Relaxed structures from a DFT study of Al on Ge's site in Ge4Se3S (P-1)

They can include metastable forms and reference structures, such as a clean host or a free molecule. Learned potentials proposed many of the starting structures, and made any amorphous part.

A periodic cell (AlGe31S8Se24, charge -1), relaxed in r2SCAN+rVV10:
64
Lattice="-11.7588 0.0165 -0.0215 3.5389 -2.9523 -10.8487 -3.7098 -11.5476 0.0072" pbc="T T T"
Al -11.803 -13.408 -9.753
Ge -6.968 -7.657 -9.595
Ge -5.861 -13.444 -9.547
Ge -9.313 -10.553 -9.471
Ge -3.423 -10.588 -9.452
Ge -1.067 -7.676 -9.529
Ge -4.519 -4.785 -9.475
Ge 1.327 -4.795 -9.446
Se -0.061 -10.929 -9.28
Se -7.048 -5.14 -9.253
Se -8.363 -13.805 -9.236
Se -2.497 -13.828 -9.235
Se -5.939 -10.917 -9.225
Se -3.562 -8.053 -9.231
Se -9.454 -8.024 -9.247
Se -1.181 -5.151 -9.209
Se -7.616 -2.207 -7.218
S -8.873 -10.916 -7.091
S -2.96 -10.944 -7.083
Se -6.522 -7.991 -7.062
S -4.087 -5.15 -7.091
S -9.962 -5.134 -7.091
Se -0.632 -8.025 -7.021
Se -1.732 -2.217 -7.026
Ge -12.321 -10.569 -6.806
Ge -7.585 -4.701 -6.757
Ge -2.915 -13.355 -6.73
Ge -8.849 -13.33 -6.731
Ge -6.486 -10.531 -6.734
Ge -4.014 -7.567 -6.729
Ge -9.882 -7.546 -6.732
Ge -1.703 -4.756 -6.715
Ge -4.353 -9.767 -4.15
Ge -7.916 -6.913 -4.169
Ge -10.281 -9.704 -4.1
Ge -2.04 -7.009 -4.128
Ge -11.347 -3.968 -4.09
Ge -5.414 -3.924 -4.135
Ge -9.042 -1.143 -4.146
Ge -3.062 -1.127 -4.125
Se -10.223 -12.265 -3.858
Se -11.278 -6.538 -3.859
Se -5.395 -6.475 -3.854
S -7.877 -9.325 -3.823
S -8.944 -3.557 -3.823
S -3.032 -3.55 -3.786
Se -4.301 -12.248 -3.702
S -2.007 -9.39 -3.712
Se -4.939 -9.311 -1.671
Se -8.34 -6.443 -1.663
Se -5.963 -3.563 -1.655
Se -10.747 -9.373 -1.617
Se -2.462 -6.469 -1.641
Se -11.812 -3.616 -1.63
Se -9.41 -0.68 -1.605
Se -3.564 -0.654 -1.634
Ge -8.486 -3.915 -1.452
Ge -7.459 -9.664 -1.44
Ge -2.547 -3.937 -1.405
Ge -6.054 -1.03 -1.362
Ge -10.843 -6.843 -1.348
Ge -4.969 -6.799 -1.341
Ge -13.34 -9.753 -1.243
Ge -0.081 -0.925 -0.992

A periodic cell (AlGe31S8Se24, charge +1), relaxed in r2SCAN+rVV10:
64
Lattice="-11.7588 0.0165 -0.0215 3.5389 -2.9523 -10.8487 -3.7098 -11.5476 0.0072" pbc="T T T"
Ge -6.004 -13.309 -9.67
Ge -7.083 -7.507 -9.668
Ge -1.094 -7.704 -9.58
Ge -3.434 -10.554 -9.51
Ge -4.612 -4.692 -9.473
Ge -9.195 -10.637 -9.416
Ge 1.399 -4.959 -9.392
Se -2.285 -13.966 -9.289
Se 0.081 -11.233 -9.309
Se -9.496 -8.086 -9.261
Se -8.562 -13.72 -9.197
Se -5.974 -10.818 -9.235
Se -3.589 -8.037 -9.239
Se -1.132 -5.183 -9.234
Se -7.159 -4.814 -9.182
Al -11.677 -13.622 -8.973
Se -1.733 -2.193 -7.173
S -2.936 -10.997 -7.146
Se -0.634 -8.114 -7.087
Se -6.559 -7.865 -7.142
S -4.096 -5.081 -7.111
S -8.849 -10.877 -7.014
S -9.975 -5.222 -7.023
Ge -2.929 -13.384 -6.796
Ge -12.316 -10.629 -6.825
Ge -4.044 -7.492 -6.753
Ge -1.709 -4.719 -6.775
Ge -6.474 -10.413 -6.726
Ge -9.899 -7.651 -6.726
Se -7.548 -2.267 -6.676
Ge -8.708 -13.288 -6.611
Ge -7.598 -4.868 -6.608
Ge -4.361 -9.719 -4.159
Ge -2.03 -6.925 -4.152
Ge -10.222 -9.721 -4.129
Ge -7.909 -6.92 -4.122
Ge -11.313 -3.957 -4.149
Ge -5.435 -3.95 -4.101
Ge -3.131 -1.15 -4.134
Ge -9.011 -1.128 -4.1
Se -4.315 -12.281 -3.902
Se -5.389 -6.496 -3.852
Se -10.193 -12.249 -3.782
S -7.834 -9.339 -3.805
S -1.965 -9.345 -3.833
Se -11.268 -6.497 -3.849
S -8.943 -3.559 -3.765
S -3.051 -3.559 -3.81
Se -4.866 -9.371 -1.672
Se -2.46 -6.461 -1.654
Se -11.873 -3.548 -1.662
Se -10.777 -9.322 -1.638
Se -8.329 -6.444 -1.633
Se -5.96 -3.584 -1.622
Se -3.532 -0.684 -1.642
Se -9.463 -0.642 -1.628
Ge -13.313 -9.637 -1.488
Ge -7.376 -9.7 -1.436
Ge -4.947 -6.85 -1.352
Ge -8.483 -3.907 -1.401
Ge -2.626 -3.928 -1.433
Ge -0.228 -1.032 -1.414
Ge -10.833 -6.794 -1.347
Ge -6.03 -1.057 -1.3

A periodic cell (AlGe31S8Se24, atomic moments summing to 0.5 μB), relaxed in r2SCAN+rVV10:
64
Lattice="-11.7588 0.0165 -0.0215 3.5389 -2.9523 -10.8487 -3.7098 -11.5476 0.0072" pbc="T T T"
Ge -5.914 -13.408 -9.57
Ge -6.982 -7.623 -9.577
Ge -9.264 -10.575 -9.453
Ge -3.434 -10.57 -9.456
Ge -1.081 -7.686 -9.532
Ge -4.558 -4.756 -9.463
Al -11.788 -13.434 -9.391
Ge 1.361 -4.868 -9.429
Se -2.447 -13.883 -9.266
Se -0.014 -10.989 -9.279
Se -8.43 -13.771 -9.223
Se -5.955 -10.892 -9.214
Se -9.463 -8.043 -9.239
Se -3.576 -8.044 -9.219
Se -1.159 -5.169 -9.213
Se -7.078 -5.082 -9.214
S -2.958 -10.971 -7.09
S -8.865 -10.901 -7.063
Se -6.538 -7.959 -7.056
S -9.963 -5.172 -7.068
S -4.085 -5.126 -7.089
Se -1.723 -2.211 -7.066
Se -0.643 -8.049 -7.032
Se -7.596 -2.235 -7.006
Ge -2.904 -13.378 -6.766
Ge -12.328 -10.581 -6.804
Ge -8.792 -13.312 -6.694
Ge -6.48 -10.497 -6.72
Ge -9.893 -7.589 -6.729
Ge -4.027 -7.539 -6.721
Ge -7.585 -4.784 -6.701
Ge -1.702 -4.745 -6.733
Ge -8.995 -1.156 -4.17
Ge -10.249 -9.726 -4.136
Ge -4.351 -9.733 -4.129
Ge -7.92 -6.916 -4.15
Ge -2.036 -6.948 -4.127
Ge -11.326 -3.947 -4.128
Ge -5.434 -3.938 -4.128
Ge -3.105 -1.133 -4.134
Se -5.398 -6.486 -3.855
Se -10.186 -12.272 -3.842
Se -4.304 -12.265 -3.803
S -7.862 -9.334 -3.809
S -1.979 -9.349 -3.75
Se -11.277 -6.494 -3.839
S -8.935 -3.57 -3.809
S -3.049 -3.549 -3.796
Se -4.899 -9.329 -1.657
Se -9.409 -0.688 -1.654
Se -10.763 -9.356 -1.636
Se -8.342 -6.456 -1.643
Se -2.467 -6.443 -1.639
Se -11.844 -3.556 -1.634
Se -5.961 -3.575 -1.641
Se -3.549 -0.669 -1.642
Ge -13.293 -9.718 -1.379
Ge -7.414 -9.679 -1.432
Ge -8.482 -3.921 -1.432
Ge -2.603 -3.911 -1.418
Ge -10.843 -6.829 -1.334
Ge -4.967 -6.807 -1.345
Ge -6.045 -1.045 -1.339
Ge -0.141 -1.017 -1.277

A periodic cell (AlGe31S8Se24, charge -1), relaxed in r2SCAN+rVV10:
64
Lattice="-11.7588 0.0165 -0.0215 3.5389 -2.9523 -10.8487 -3.7098 -11.5476 0.0072" pbc="T T T"
Ge -11.787 -13.395 -9.554
Ge -5.915 -13.416 -9.533
Ge -6.978 -7.613 -9.55
Ge -4.564 -4.762 -9.45
Ge -9.332 -10.566 -9.412
Ge -3.466 -10.556 -9.418
Ge -1.061 -7.703 -9.442
Ge 1.374 -4.823 -9.406
Se -8.409 -13.78 -9.18
Se -2.505 -13.83 -9.203
Se -5.989 -10.899 -9.192
Se -9.467 -8.024 -9.201
Se -3.57 -8.025 -9.188
Se -1.143 -5.166 -9.182
Se -7.063 -5.1 -9.151
Se -0.082 -10.933 -9.076
S -4.07 -5.135 -7.066
S -8.855 -10.889 -7.029
S -3.049 -10.93 -7.047
Se -6.529 -7.966 -7.032
S -9.968 -5.158 -7.029
Se -7.601 -2.21 -6.971
Se -1.759 -2.221 -7.021
Se -0.628 -8.039 -6.925
Ge -8.763 -13.295 -6.654
Ge -2.972 -13.332 -6.711
Ge -6.47 -10.495 -6.688
Al -0.74 -10.51 -6.67
Ge -9.874 -7.571 -6.685
Ge -4.021 -7.543 -6.691
Ge -1.69 -4.76 -6.698
Ge -7.599 -4.762 -6.601
Ge -12.436 -12.459 -4.885
Ge -10.216 -9.74 -4.187
Ge -11.184 -4.023 -4.163
Ge -4.411 -9.708 -4.057
Ge -7.951 -6.882 -4.062
Ge -2.062 -6.92 -4.075
Ge -5.452 -3.918 -4.08
Ge -3.133 -1.112 -4.102
Se -10.108 -12.232 -3.924
S -8.853 -3.821 -3.853
Se -4.341 -12.248 -3.797
S -7.813 -9.319 -3.785
Se -11.295 -6.56 -3.796
Se -5.419 -6.46 -3.808
S -3.058 -3.528 -3.771
S -2.036 -9.306 -3.73
Se -9.426 -0.659 -1.825
Se -10.78 -9.409 -1.652
Se -11.804 -3.572 -1.666
Se -4.921 -9.314 -1.571
Se -8.34 -6.525 -1.553
Se -2.484 -6.414 -1.584
Se -5.994 -3.568 -1.617
Se -3.618 -0.655 -1.616
Ge -8.54 -3.947 -1.529
Ge -13.296 -9.778 -1.373
Ge -7.46 -9.655 -1.423
Ge -2.567 -3.875 -1.411
Ge -6.138 -1.037 -1.375
Ge -10.848 -6.896 -1.294
Ge -4.987 -6.779 -1.302
Ge -0.073 -1.06 -1.314

A periodic cell (AlGe31S8Se24, charge +1), relaxed in r2SCAN+rVV10:
64
Lattice="-11.7588 0.0165 -0.0215 3.5389 -2.9523 -10.8487 -3.7098 -11.5476 0.0072" pbc="T T T"
Ge -11.758 -13.529 -9.625
Se 0.013 -10.964 -9.632
Ge -6.968 -7.497 -9.552
Ge -5.939 -13.394 -9.495
Ge -9.178 -10.543 -9.525
Ge -3.467 -10.6 -9.441
Ge -1.022 -7.819 -9.413
Ge 1.36 -4.937 -9.41
Ge -4.585 -4.699 -9.384
Se -2.504 -13.936 -9.268
Se -9.438 -8.009 -9.291
Se -3.525 -8.097 -9.157
Se -8.428 -13.722 -9.12
Se -5.961 -10.859 -9.132
Se -1.133 -5.304 -9.109
Se -7.11 -4.972 -9.07
Al -0.632 -10.871 -7.361
S -2.866 -11.115 -7.065
S -8.914 -10.758 -7.083
Se -11.461 -13.238 -7.024
Se -6.535 -7.87 -7.031
S -10.005 -5.256 -7.024
S -4.09 -5.117 -7.034
Se -1.738 -2.256 -7.024
Se -0.494 -8.465 -6.904
Ge -9.781 -7.74 -6.751
Ge 0.787 -1.98 -6.778
Ge -4.012 -7.515 -6.669
Ge -1.718 -4.778 -6.654
Ge -8.912 -13.127 -6.607
Ge -6.526 -10.393 -6.64
Ge -7.748 -4.726 -6.559
Ge -4.316 -9.758 -4.165
Ge -1.963 -7.013 -4.202
Ge -6.845 -12.658 -4.116
Ge -10.261 -9.647 -4.079
Ge -7.901 -6.86 -4.126
Ge -11.322 -3.976 -4.148
Ge -5.466 -3.877 -4.114
Ge -9.06 -1.117 -4.093
Se -5.391 -6.44 -3.886
Se -4.323 -12.287 -3.836
Se -10.223 -12.22 -3.836
S -1.932 -9.411 -3.765
S -7.862 -9.282 -3.813
Se -11.225 -6.523 -3.839
S -8.937 -3.536 -3.817
S -3.076 -3.516 -3.818
Se -4.884 -9.342 -1.713
Se -2.453 -6.438 -1.744
Se -11.853 -3.574 -1.654
Se -10.74 -9.339 -1.59
Se -8.321 -6.419 -1.635
Se -5.97 -3.541 -1.618
Se -9.437 -0.7 -1.597
Se -3.575 -0.64 -1.637
Ge -2.617 -3.924 -1.453
Ge -13.274 -9.704 -1.42
Ge -7.395 -9.648 -1.435
Ge -4.948 -6.804 -1.4
Ge -8.482 -3.883 -1.43
Ge -10.828 -6.804 -1.332
Ge -0.192 -1.068 -1.338
Ge -6.069 -1.01 -1.341

A periodic cell (AlGe31S8Se24, atomic moments summing to 0.4 μB), relaxed in r2SCAN+rVV10:
64
Lattice="-11.7588 0.0165 -0.0215 3.5389 -2.9523 -10.8487 -3.7098 -11.5476 0.0072" pbc="T T T"
Ge -11.76 -13.45 -9.59
Ge -5.89 -13.421 -9.508
Ge -9.279 -10.553 -9.458
Ge -1.058 -7.713 -9.477
Ge -6.948 -7.621 -9.542
Ge -3.441 -10.59 -9.403
Ge -4.531 -4.767 -9.421
Ge 1.355 -4.838 -9.429
Se -0.045 -10.937 -9.256
Se -8.385 -13.784 -9.19
Se -2.501 -13.844 -9.24
Se -5.959 -10.901 -9.17
Se -3.556 -8.062 -9.192
Se -9.443 -8.017 -9.247
Se -1.158 -5.187 -9.194
Se -7.047 -5.099 -9.194
S -8.9 -10.872 -7.061
S -9.96 -5.155 -7.069
S -4.067 -5.152 -7.055
Se -7.655 -2.138 -7.056
S -2.944 -11.003 -7.028
Se -0.59 -8.079 -6.965
Se -6.526 -7.954 -7.026
Se -1.718 -2.238 -7.02
Al -0.665 -10.552 -6.9
Ge -8.851 -13.283 -6.686
Ge -6.51 -10.484 -6.674
Ge -9.84 -7.576 -6.732
Ge -4.007 -7.559 -6.693
Ge -1.682 -4.769 -6.71
Ge -7.594 -4.698 -6.691
Ge 0.808 -1.872 -6.742
Ge -12.707 -12.645 -4.201
Ge -10.271 -9.741 -4.182
Ge -7.921 -6.91 -4.158
Ge -11.319 -3.953 -4.161
Ge -4.363 -9.739 -4.128
Ge -2.027 -6.933 -4.143
Ge -5.444 -3.949 -4.132
Ge -3.128 -1.144 -4.139
Se -10.199 -12.272 -3.849
Se -4.325 -12.279 -3.822
S -7.863 -9.327 -3.831
S -1.982 -9.344 -3.778
Se -11.269 -6.495 -3.844
Se -5.4 -6.493 -3.847
S -3.06 -3.554 -3.793
S -8.937 -3.543 -3.845
Se -10.771 -9.346 -1.668
Se -11.84 -3.571 -1.662
Se -9.434 -0.666 -1.681
Se -4.902 -9.349 -1.649
Se -2.465 -6.456 -1.64
Se -8.342 -6.445 -1.649
Se -5.977 -3.567 -1.644
Se -3.57 -0.67 -1.64
Ge -7.431 -9.68 -1.455
Ge -8.498 -3.905 -1.468
Ge -13.285 -9.687 -1.431
Ge -2.6 -3.926 -1.419
Ge -10.84 -6.824 -1.34
Ge -4.967 -6.819 -1.341
Ge -0.165 -1.063 -1.327
Ge -6.067 -1.038 -1.339

A periodic cell (AlGe31S8Se24, charge -1), relaxed in r2SCAN+rVV10:
64
Lattice="-11.7588 0.0165 -0.0215 3.5389 -2.9523 -10.8487 -3.7098 -11.5476 0.0072" pbc="T T T"
Ge -5.851 -13.503 -9.496
Ge -11.826 -13.405 -9.533
Ge -6.982 -7.702 -9.547
Ge -1.056 -7.631 -9.463
Ge -4.545 -4.838 -9.481
Ge -9.376 -10.589 -9.435
Ge -3.376 -10.628 -9.354
Ge 1.32 -4.677 -9.423
Se -8.392 -13.853 -9.318
Se -5.909 -10.947 -9.257
Se -7.065 -5.175 -9.271
Se -9.473 -8.052 -9.227
Se -3.554 -8.062 -9.225
Se -1.195 -5.085 -9.217
Se -0.1 -10.927 -9.063
Se -2.506 -13.749 -9.025
S -8.815 -10.992 -7.092
S -4.127 -5.165 -7.096
S -9.956 -5.124 -7.084
Se -7.557 -2.27 -7.066
Se -6.524 -8.029 -7.05
Se -0.648 -7.902 -6.975
Se -1.862 -2.19 -7.01
S -3.005 -10.834 -6.915
Ge -6.45 -10.586 -6.787
Ge -7.563 -4.779 -6.772
Ge -4.994 -1.875 -6.813
Ge -4.023 -7.57 -6.748
Ge -9.909 -7.515 -6.724
Ge -1.753 -4.691 -6.727
Ge -12.441 -10.524 -6.463
Ge -2.857 -13.126 -6.213
Al -8.925 -1.202 -4.308
Ge -10.21 -9.721 -4.158
Ge -4.361 -9.715 -4.197
Ge -7.922 -6.928 -4.151
Ge -2.033 -6.91 -4.206
Ge 0.438 -3.968 -4.155
Ge -3.152 -1.18 -4.221
Ge -5.467 -3.964 -4.144
Se -10.204 -12.251 -3.888
Se -4.337 -12.277 -3.886
S -1.969 -9.321 -3.857
Se -11.277 -6.481 -3.868
S -8.945 -3.553 -3.865
S -7.841 -9.336 -3.785
Se -5.411 -6.5 -3.819
S -3.079 -3.579 -3.807
Se -9.448 -0.649 -1.842
Se -4.855 -9.374 -1.674
Se -10.771 -9.338 -1.68
Se -2.464 -6.456 -1.657
Se -8.357 -6.433 -1.652
Se -11.848 -3.566 -1.679
Se -5.986 -3.57 -1.658
Se -3.547 -0.686 -1.685
Ge -13.291 -9.695 -1.477
Ge -8.511 -3.888 -1.488
Ge -7.37 -9.718 -1.404
Ge -10.851 -6.812 -1.353
Ge -2.613 -3.922 -1.421
Ge -6.059 -1.035 -1.378
Ge -4.945 -6.855 -1.314
Ge -0.136 -1.054 -1.349

A periodic cell (AlGe31S8Se24, charge +1), relaxed in r2SCAN+rVV10:
64
Lattice="-11.7588 0.0165 -0.0215 3.5389 -2.9523 -10.8487 -3.7098 -11.5476 0.0072" pbc="T T T"
Ge -1.083 -7.658 -9.557
Ge -11.732 -13.408 -9.51
Ge -5.886 -13.423 -9.532
Ge -3.426 -10.579 -9.473
Ge -9.326 -10.526 -9.466
Ge -6.965 -7.651 -9.513
Ge -4.504 -4.807 -9.367
Ge 1.359 -4.805 -9.439
Se -2.487 -13.811 -9.274
Se -3.581 -8.041 -9.254
Se -1.166 -5.129 -9.265
Se -5.951 -10.91 -9.221
Se -0.084 -10.89 -9.245
Se -9.467 -8.004 -9.229
Se -8.354 -13.805 -9.087
Se -7.034 -5.134 -9.148
S -8.889 -10.874 -7.075
S -2.972 -10.936 -7.106
S -9.979 -5.104 -7.079
Se -6.52 -8.003 -7.01
Se -0.666 -7.974 -7.044
S -4.042 -5.186 -7.016
Se -7.614 -2.172 -7.002
Se -1.664 -2.246 -7.019
Ge -2.853 -13.371 -6.796
Ge -0.584 -10.515 -6.77
Ge -1.634 -4.813 -6.754
Ge -8.833 -13.234 -6.663
Ge -6.49 -10.525 -6.743
Ge -3.985 -7.611 -6.732
Ge -9.91 -7.52 -6.733
Ge -7.597 -4.722 -6.69
Ge -2.945 -1.395 -4.54
Ge -5.439 -4.069 -4.26
Ge -4.184 -9.806 -4.203
Ge -7.958 -6.937 -4.196
Ge -1.991 -6.929 -4.154
Ge -10.407 -9.6 -4.085
Ge 0.322 -3.936 -4.065
Se -3.731 -12.322 -3.857
Se -10.591 -12.163 -3.928
S -7.973 -9.337 -3.863
Se -5.417 -6.58 -3.878
S -3.03 -3.704 -3.901
Se -11.267 -6.451 -3.826
S -9.074 -3.435 -3.782
S -1.864 -9.35 -3.74
Al -9.218 -1.189 -3.498
Se -3.563 -0.741 -1.981
Se -5.974 -3.578 -1.763
Se -4.884 -9.437 -1.74
Se -2.481 -6.464 -1.658
Se -8.34 -6.432 -1.674
Se -10.795 -9.282 -1.566
Se -11.902 -3.559 -1.589
Ge -7.407 -9.792 -1.541
Ge -2.67 -3.912 -1.464
Ge -6.028 -1.064 -1.483
Ge -4.976 -6.905 -1.375
Ge -8.463 -3.935 -1.393
Ge -13.316 -9.507 -1.341
Ge -10.832 -6.749 -1.306
Ge -0.247 -1.04 -1.276
Se -9.475 -0.56 -1.235

A periodic cell (AlGe31S8Se24, atomic moments summing to 0.5 μB), relaxed in r2SCAN+rVV10:
64
Lattice="-11.7588 0.0165 -0.0215 3.5389 -2.9523 -10.8487 -3.7098 -11.5476 0.0072" pbc="T T T"
Ge -11.761 -13.412 -9.494
Ge -5.846 -13.449 -9.487
Ge -6.96 -7.662 -9.542
Ge -1.073 -7.652 -9.49
Ge -9.351 -10.574 -9.44
Ge -3.432 -10.577 -9.428
Ge -4.503 -4.811 -9.43
Ge 1.354 -4.764 -9.422
Se -8.359 -13.821 -9.25
Se -5.952 -10.913 -9.237
Se -9.457 -8.037 -9.233
Se -3.575 -8.034 -9.224
Se -7.029 -5.129 -9.248
Se -1.163 -5.115 -9.204
Se -2.481 -13.79 -9.116
Se -0.096 -10.921 -9.098
S -8.849 -10.937 -7.079
S -9.938 -5.156 -7.08
S -4.071 -5.144 -7.053
S -3.033 -10.887 -7.025
Se -6.541 -7.999 -7.034
Se -0.672 -7.993 -6.979
Se -7.589 -2.249 -6.989
Se -1.748 -2.199 -6.973
Ge -8.759 -13.351 -6.748
Ge -6.472 -10.544 -6.746
Ge -9.904 -7.564 -6.734
Ge -4.022 -7.564 -6.725
Ge -7.55 -4.796 -6.747
Ge -1.688 -4.745 -6.703
Ge -2.909 -13.263 -6.575
Ge -0.68 -10.548 -6.583
Al -8.851 -1.276 -4.27
Ge -10.248 -9.713 -4.158
Ge -7.916 -6.925 -4.166
Ge -5.429 -3.959 -4.157
Ge -3.115 -1.155 -4.18
Ge -4.395 -9.707 -4.134
Ge -2.065 -6.893 -4.137
Ge 0.413 -3.963 -4.146
Se -10.18 -12.256 -3.899
Se -11.294 -6.47 -3.854
S -8.952 -3.578 -3.877
Se -4.318 -12.255 -3.838
S -7.869 -9.334 -3.809
S -2.011 -9.301 -3.806
Se -5.397 -6.497 -3.842
S -3.048 -3.572 -3.8
Se -9.455 -0.661 -1.883
Se -10.775 -9.352 -1.671
Se -8.368 -6.438 -1.665
Se -11.847 -3.568 -1.671
Se -5.973 -3.578 -1.665
Se -3.568 -0.676 -1.668
Se -4.901 -9.356 -1.636
Se -2.498 -6.449 -1.626
Ge -13.291 -9.708 -1.466
Ge -8.495 -3.898 -1.475
Ge -7.422 -9.693 -1.432
Ge -2.612 -3.909 -1.417
Ge -6.071 -1.049 -1.378
Ge -10.863 -6.823 -1.348
Ge -4.995 -6.827 -1.333
Ge -0.149 -1.058 -1.349

A periodic cell (AlGe31S8Se24, charge +1), relaxed in r2SCAN+rVV10:
64
Lattice="-11.7588 0.0165 -0.0215 3.5389 -2.9523 -10.8487 -3.7098 -11.5476 0.0072" pbc="T T T"
Ge -5.887 -13.468 -9.498
Ge -11.764 -13.411 -9.539
Ge -9.283 -10.542 -9.462
Ge -1.088 -7.69 -9.509
Ge -6.96 -7.639 -9.516
Ge -3.386 -10.626 -9.434
Ge -4.561 -4.774 -9.398
Ge 1.333 -4.82 -9.438
Se -2.524 -13.825 -9.26
Se -0.051 -10.885 -9.274
Se -5.908 -10.943 -9.212
Se -3.572 -8.082 -9.248
Se -9.459 -8.012 -9.238
Se -1.195 -5.179 -9.158
Se -8.38 -13.783 -9.14
Se -7.075 -5.134 -9.105
S -2.932 -10.991 -7.058
S -8.852 -10.889 -7.076
S -10.011 -5.099 -7.089
Se -6.515 -8.021 -7.014
Se -0.63 -8.026 -6.973
S -4.112 -5.171 -7.031
Se -1.719 -2.278 -6.974
Se -7.659 -2.142 -7.037
Ge -12.275 -10.575 -6.79
Ge -4.01 -7.615 -6.755
Ge 0.836 -1.879 -6.776
Ge -8.847 -13.287 -6.67
Ge -6.465 -10.554 -6.734
Ge -9.861 -7.52 -6.728
Ge -1.777 -4.786 -6.725
Ge -7.648 -4.675 -6.651
Ge -1.745 -6.726 -4.637
Ge -4.139 -9.968 -4.287
Ge -7.871 -6.891 -4.205
Ge -5.453 -3.982 -4.165
Ge -3.096 -1.251 -4.193
Ge -10.234 -9.579 -4.102
Ge 0.358 -3.73 -4.092
Se -10.321 -12.121 -3.86
S -1.715 -10.165 -3.902
Se -5.377 -6.507 -3.871
Se -11.155 -6.3 -3.941
S -9.078 -3.097 -3.869
Se -4.271 -12.429 -3.759
S -7.829 -9.301 -3.821
S -3.056 -3.631 -3.806
Al -12.715 -12.358 -3.495
Se -2.374 -6.581 -1.924
Se -4.767 -9.431 -1.791
Se -8.371 -6.299 -1.732
Se -6.016 -3.509 -1.688
Se -3.564 -0.698 -1.701
Se -10.743 -9.234 -1.623
Se -11.872 -3.591 -1.586
Ge -7.297 -9.697 -1.49
Ge -13.275 -9.624 -1.507
Ge -8.536 -3.782 -1.489
Ge -4.825 -6.92 -1.408
Ge -10.87 -6.691 -1.395
Ge -2.606 -4.101 -1.427
Ge -6.048 -0.999 -1.373
Ge -0.282 -1.076 -1.18
Se -9.49 -0.644 -1.193

A periodic cell (AlGe31S8Se24, charge +1), relaxed in r2SCAN+rVV10:
64
Lattice="-11.7588 0.0165 -0.0215 3.5389 -2.9523 -10.8487 -3.7098 -11.5476 0.0072" pbc="T T T"
Ge -5.97 -13.372 -9.525
Ge -3.497 -10.516 -9.481
Ge -6.984 -7.58 -9.52
Ge -1.108 -7.644 -9.542
Ge -11.847 -13.353 -9.411
Ge -9.341 -10.545 -9.429
Ge 1.347 -4.772 -9.45
Ge -4.546 -4.738 -9.398
Se -8.475 -13.758 -9.191
Se -2.561 -13.773 -9.199
Se -6.019 -10.851 -9.227
Se -0.122 -10.862 -9.151
Se -9.475 -8.005 -9.238
Se -3.615 -7.984 -9.242
Se -1.168 -5.111 -9.235
Se -7.064 -5.041 -9.195
S -3.072 -10.864 -7.096
S -9.987 -5.138 -7.082
S -8.887 -10.866 -7.049
Se -0.696 -7.957 -7.018
Se -6.547 -7.925 -7.019
S -4.078 -5.112 -7.045
Se -1.788 -2.17 -7.018
Se -7.711 -2.143 -6.759
Ge -8.805 -13.254 -6.659
Ge -3.007 -13.269 -6.723
Ge -6.496 -10.469 -6.723
Ge -0.704 -10.475 -6.688
Ge -9.928 -7.552 -6.738
Ge -4.023 -7.53 -6.724
Ge -7.63 -4.779 -6.679
Ge -1.699 -4.719 -6.734
Al -8.406 -1.621 -4.288
Ge -10.212 -9.69 -4.167
Ge 0.405 -3.991 -4.163
Ge -3.109 -1.13 -4.164
Ge -4.408 -9.682 -4.119
Ge -7.922 -6.922 -4.143
Ge -2.09 -6.862 -4.127
Ge -5.41 -3.961 -4.133
Se -4.319 -12.244 -3.893
Se -11.319 -6.49 -3.85
Se -9.974 -12.24 -3.839
S -7.843 -9.328 -3.799
S -2.019 -9.266 -3.839
Se -5.406 -6.495 -3.844
S -8.91 -3.764 -3.841
S -3.042 -3.553 -3.799
Se -9.377 -0.705 -2.199
Se -10.787 -9.347 -1.684
Se -11.834 -3.551 -1.694
Ge -13.275 -9.783 -1.562
Se -4.895 -9.326 -1.617
Se -8.359 -6.486 -1.624
Se -2.488 -6.442 -1.621
Se -5.941 -3.592 -1.634
Se -3.477 -0.681 -1.637
Ge -0.056 -1.05 -1.464
Ge -7.405 -9.69 -1.412
Ge -8.46 -3.961 -1.379
Ge -2.605 -3.901 -1.42
Ge -10.876 -6.822 -1.338
Ge -4.992 -6.796 -1.332
Ge -5.97 -1.073 -1.264

A periodic cell (AlGe31S8Se24, atomic moments summing to 0.5 μB), relaxed in r2SCAN+rVV10:
64
Lattice="-11.7588 0.0165 -0.0215 3.5389 -2.9523 -10.8487 -3.7098 -11.5476 0.0072" pbc="T T T"
Ge -5.844 -13.464 -9.486
Ge -11.748 -13.443 -9.518
Ge -6.963 -7.667 -9.545
Ge -1.07 -7.683 -9.49
Ge -9.337 -10.586 -9.449
Ge -3.426 -10.6 -9.433
Ge -4.512 -4.814 -9.439
Ge 1.354 -4.798 -9.43
Se -8.355 -13.828 -9.231
Se -2.473 -13.82 -9.152
Se -5.945 -10.93 -9.227
Se -3.57 -8.061 -9.224
Se -9.458 -8.047 -9.236
Se -7.038 -5.137 -9.24
Se -1.163 -5.146 -9.214
Se -0.083 -10.944 -9.142
S -8.855 -10.939 -7.079
S -9.951 -5.168 -7.082
S -4.068 -5.16 -7.063
S -3 -10.929 -7.036
Se -6.537 -8.009 -7.036
Se -0.661 -8.028 -6.981
Se -7.605 -2.247 -7.012
Se -1.726 -2.231 -6.978
Ge -8.786 -13.351 -6.731
Ge -6.477 -10.549 -6.736
Ge -9.899 -7.579 -6.732
Ge -4.017 -7.576 -6.728
Ge -7.567 -4.789 -6.741
Ge -1.679 -4.775 -6.715
Ge -2.882 -13.316 -6.614
Ge -12.397 -10.576 -6.643
Ge -4.348 -9.756 -4.154
Ge -7.917 -6.938 -4.164
Ge -2.031 -6.945 -4.154
Ge -5.433 -3.978 -4.157
Ge -3.081 -1.193 -4.196
Ge -10.263 -9.713 -4.141
Ge 0.399 -3.977 -4.136
Al -8.9 -1.243 -4.144
Se -10.203 -12.261 -3.891
S -8.978 -3.562 -3.862
Se -4.277 -12.299 -3.828
S -1.969 -9.355 -3.792
S -7.879 -9.345 -3.811
Se -11.277 -6.49 -3.844
Se -5.397 -6.514 -3.846
S -3.048 -3.601 -3.8
Se -9.454 -0.676 -1.768
Se -4.889 -9.387 -1.662
Se -8.355 -6.449 -1.659
Se -11.852 -3.595 -1.656
Se -5.979 -3.591 -1.667
Se -3.559 -0.699 -1.686
Se -10.767 -9.369 -1.645
Se -2.484 -6.48 -1.642
Ge -8.498 -3.914 -1.464
Ge -13.285 -9.701 -1.434
Ge -7.407 -9.719 -1.439
Ge -2.616 -3.945 -1.415
Ge -6.057 -1.064 -1.375
Ge -4.979 -6.862 -1.342
Ge -10.845 -6.839 -1.331
Ge -0.171 -1.084 -1.319
